Relaxed surfaces of Ta4Mo3Fe (Pmmm)

Miller indices refer to the conventional cell with roughly a = 3.2 Å, b = 4.5 Å, c = 9.0 Å. A slab's termination, or an adsorbate's site, needn't be the most stable one. Unless it was free, the lattice is the bulk crystal's, which may come from another functional.

A (112) slab (8 Fe, 24 Mo and 32 Ta atoms), relaxed in r2SCAN:
64
Lattice="5.5196 0 0 1.8906 20.7351 0 0 0 21.7202" pbc="T T F"
Mo 4.6 5.1 7.481
Mo 2.766 7.743 7.476
Ta 5.521 7.747 7.543
Mo 6.418 10.363 7.508
Mo 2.786 15.467 7.481
Ta 3.706 18.114 7.543
Mo 6.471 18.11 7.476
Mo 4.603 20.731 7.508
Fe 0.891 2.541 7.6
Ta 3.662 2.529 7.578
Ta 1.856 5.124 7.55
Ta 3.647 10.35 7.582
Ta 1.848 12.896 7.578
Fe 4.596 12.908 7.6
Ta 5.561 15.491 7.55
Ta 7.352 20.718 7.582
Ta 1.821 1.233 9.725
Fe 4.58 1.256 9.725
Mo 2.749 3.796 9.721
Ta 5.498 3.806 9.712
Mo 0.912 6.44 9.721
Ta 3.671 6.439 9.714
Ta 1.825 9.074 9.727
Mo 4.578 9.064 9.741
Fe 2.766 11.624 9.725
Ta 5.526 11.601 9.725
Ta 3.683 14.174 9.712
Mo 6.454 14.164 9.721
Ta 1.856 16.807 9.714
Mo 4.617 16.807 9.721
Mo 2.764 19.431 9.741
Ta 5.53 19.442 9.727
Mo 0.903 2.498 11.98
Ta 3.657 2.487 11.993
Ta 1.811 5.122 12.006
Mo 4.57 5.122 11.999
Mo 2.732 7.765 11.999
Ta 5.503 7.755 12.008
Ta 3.66 10.328 11.995
Fe 6.421 10.305 11.995
Ta 1.842 12.855 11.993
Mo 4.609 12.866 11.98
Mo 2.755 15.489 11.999
Ta 5.516 15.49 12.006
Ta 3.689 18.123 12.008
Mo 6.437 18.133 11.999
Fe 4.607 20.673 11.995
Ta 7.366 20.696 11.995
Ta 1.835 1.211 14.139
Ta 1.819 9.033 14.142
Fe 4.591 9.021 14.12
Ta 5.54 11.579 14.139
Fe 2.776 19.389 14.12
Ta 5.524 19.4 14.142
Mo 4.583 1.199 14.212
Mo 2.716 3.819 14.244
Ta 5.481 3.815 14.177
Ta 3.626 6.438 14.17
Mo 0.881 6.462 14.239
Mo 2.769 11.566 14.212
Ta 3.666 14.182 14.177
Mo 6.421 14.186 14.244
Ta 1.811 16.806 14.17
Mo 4.586 16.829 14.239

A (112) slab with S added as an adsorbate (8 Fe, 24 Mo, 1 S and 32 Ta atoms, net moment 0.1 μB), relaxed in r2SCAN with the first 32 atoms held:
65
Lattice="5.5196 0 0 1.8906 20.7351 0 0 0 21.7202" pbc="T T F"
Mo 4.6 5.1 6.231
Mo 2.766 7.743 6.226
Mo 2.786 15.467 6.231
Mo 6.471 18.11 6.226
Ta 3.662 2.529 6.328
Ta 1.856 5.124 6.3
Ta 5.521 7.747 6.293
Ta 3.647 10.35 6.332
Mo 6.418 10.363 6.258
Ta 1.848 12.896 6.328
Ta 5.561 15.491 6.3
Ta 3.706 18.114 6.293
Mo 4.603 20.731 6.258
Ta 7.352 20.718 6.332
Fe 0.891 2.541 6.35
Fe 4.596 12.908 6.35
Ta 1.821 1.233 8.475
Fe 4.58 1.256 8.475
Mo 2.749 3.796 8.471
Ta 5.498 3.806 8.462
Mo 0.912 6.44 8.471
Ta 3.671 6.439 8.464
Ta 1.825 9.074 8.477
Mo 4.578 9.064 8.491
Fe 2.766 11.624 8.475
Ta 5.526 11.601 8.475
Ta 3.683 14.174 8.462
Mo 6.454 14.164 8.471
Ta 1.856 16.807 8.464
Mo 4.617 16.807 8.471
Mo 2.764 19.431 8.491
Ta 5.53 19.442 8.477
Mo 0.917 2.497 10.743
Ta 3.676 2.471 10.718
Ta 5.486 7.768 10.731
Ta 3.661 10.329 10.746
Fe 6.419 10.308 10.743
Ta 1.845 12.853 10.74
Mo 4.61 12.866 10.729
Mo 2.758 15.487 10.749
Mo 6.439 18.128 10.747
Fe 4.608 20.662 10.742
Ta 7.368 20.688 10.747
Ta 1.813 5.12 10.758
Mo 4.571 5.12 10.779
Mo 2.722 7.762 10.761
Ta 5.519 15.489 10.755
Ta 3.69 18.121 10.756
Ta 1.837 1.178 12.882
Fe 4.588 9 12.86
Ta 1.806 9.058 12.88
Ta 5.538 11.586 12.891
Ta 3.668 14.181 12.931
Ta 1.818 16.798 12.923
Fe 2.78 19.36 12.86
Ta 5.527 19.378 12.902
Mo 4.581 1.19 12.955
Mo 2.781 3.745 13.016
Ta 5.504 3.791 12.979
Ta 3.611 6.448 12.975
Mo 0.819 6.526 13.008
Mo 2.777 11.576 12.958
Mo 6.424 14.186 12.989
Mo 4.596 16.827 12.987
S 1.807 5.136 14.648

A (112) slab with S added as an adsorbate (8 Fe, 24 Mo, 1 S and 32 Ta atoms, net moment 0.2 μB), relaxed in r2SCAN with the first 32 atoms held:
65
Lattice="5.5196 0 0 1.8906 20.7351 0 0 0 21.7202" pbc="T T F"
Mo 4.6 5.1 6.231
Mo 2.766 7.743 6.226
Mo 2.786 15.467 6.231
Mo 6.471 18.11 6.226
Ta 3.662 2.529 6.328
Ta 1.856 5.124 6.3
Ta 5.521 7.747 6.293
Ta 3.647 10.35 6.332
Mo 6.418 10.363 6.258
Ta 1.848 12.896 6.328
Ta 5.561 15.491 6.3
Ta 3.706 18.114 6.293
Mo 4.603 20.731 6.258
Ta 7.352 20.718 6.332
Fe 0.891 2.541 6.35
Fe 4.596 12.908 6.35
Ta 1.821 1.233 8.475
Fe 4.58 1.256 8.475
Mo 2.749 3.796 8.471
Ta 5.498 3.806 8.462
Mo 0.912 6.44 8.471
Ta 3.671 6.439 8.464
Ta 1.825 9.074 8.477
Mo 4.578 9.064 8.491
Fe 2.766 11.624 8.475
Ta 5.526 11.601 8.475
Ta 3.683 14.174 8.462
Mo 6.454 14.164 8.471
Ta 1.856 16.807 8.464
Mo 4.617 16.807 8.471
Mo 2.764 19.431 8.491
Ta 5.53 19.442 8.477
Mo 0.891 2.502 10.731
Ta 3.641 2.49 10.743
Mo 4.564 5.124 10.749
Mo 2.728 7.764 10.749
Ta 3.659 10.325 10.746
Fe 6.42 10.298 10.745
Ta 1.849 12.847 10.741
Mo 4.616 12.856 10.727
Ta 5.544 15.473 10.737
Ta 3.693 18.117 10.743
Ta 7.336 20.701 10.735
Ta 1.806 5.126 10.754
Ta 5.499 7.757 10.758
Mo 2.779 15.488 10.762
Mo 6.439 18.127 10.784
Fe 4.57 20.652 10.779
Ta 1.797 1.242 12.888
Mo 4.54 1.22 12.95
Ta 5.465 3.837 12.934
Ta 3.616 6.445 12.925
Ta 1.813 9.025 12.903
Fe 4.594 9.02 12.861
Ta 5.539 11.568 12.89
Ta 3.678 14.164 12.925
Ta 5.46 19.411 12.941
Fe 2.673 19.486 12.887
Mo 2.704 3.846 12.994
Mo 0.874 6.471 12.987
Mo 2.769 11.552 12.956
Mo 6.424 14.191 12.985
Ta 1.843 16.802 12.968
Mo 4.645 16.75 13.019
S 3.598 18.283 14.515

A (112) slab with S added as an adsorbate (8 Fe, 24 Mo, 1 S and 32 Ta atoms, net moment 0.5 μB), relaxed in r2SCAN with the first 32 atoms held:
65
Lattice="5.5196 0 0 1.8906 20.7351 0 0 0 21.7202" pbc="T T F"
Mo 4.6 5.1 6.231
Mo 2.766 7.743 6.226
Mo 2.786 15.467 6.231
Mo 6.471 18.11 6.226
Ta 3.662 2.529 6.328
Ta 1.856 5.124 6.3
Ta 5.521 7.747 6.293
Ta 3.647 10.35 6.332
Mo 6.418 10.363 6.258
Ta 1.848 12.896 6.328
Ta 5.561 15.491 6.3
Ta 3.706 18.114 6.293
Mo 4.603 20.731 6.258
Ta 7.352 20.718 6.332
Fe 0.891 2.541 6.35
Fe 4.596 12.908 6.35
Ta 1.821 1.233 8.475
Fe 4.58 1.256 8.475
Mo 2.749 3.796 8.471
Ta 5.498 3.806 8.462
Mo 0.912 6.44 8.471
Ta 3.671 6.439 8.464
Ta 1.825 9.074 8.477
Mo 4.578 9.064 8.491
Fe 2.766 11.624 8.475
Ta 5.526 11.601 8.475
Ta 3.683 14.174 8.462
Mo 6.454 14.164 8.471
Ta 1.856 16.807 8.464
Mo 4.617 16.807 8.471
Mo 2.764 19.431 8.491
Ta 5.53 19.442 8.477
Mo 0.901 2.495 10.745
Mo 4.551 5.142 10.735
Mo 2.724 7.772 10.748
Ta 3.66 10.332 10.744
Fe 6.42 10.307 10.744
Ta 1.844 12.852 10.741
Mo 4.61 12.864 10.73
Mo 2.759 15.482 10.747
Mo 6.445 18.119 10.746
Fe 4.641 20.662 10.722
Ta 7.368 20.688 10.75
Ta 3.655 2.493 10.756
Ta 1.796 5.125 10.764
Ta 5.496 7.764 10.755
Ta 5.52 15.483 10.752
Ta 3.697 18.115 10.756
Fe 2.796 19.341 12.846
Ta 1.89 1.105 12.89
Ta 3.615 6.453 12.918
Fe 4.585 9.048 12.864
Ta 1.806 9.056 12.896
Ta 5.535 11.58 12.894
Ta 3.682 14.177 12.933
Ta 1.824 16.775 12.92
Ta 5.553 19.363 12.89
Mo 4.586 1.163 12.964
Mo 2.681 3.836 13.006
Ta 5.402 3.893 12.952
Mo 0.867 6.503 12.977
Mo 2.767 11.568 12.961
Mo 6.433 14.174 12.991
Mo 4.594 16.803 12.986
S 0.884 2.444 14.636
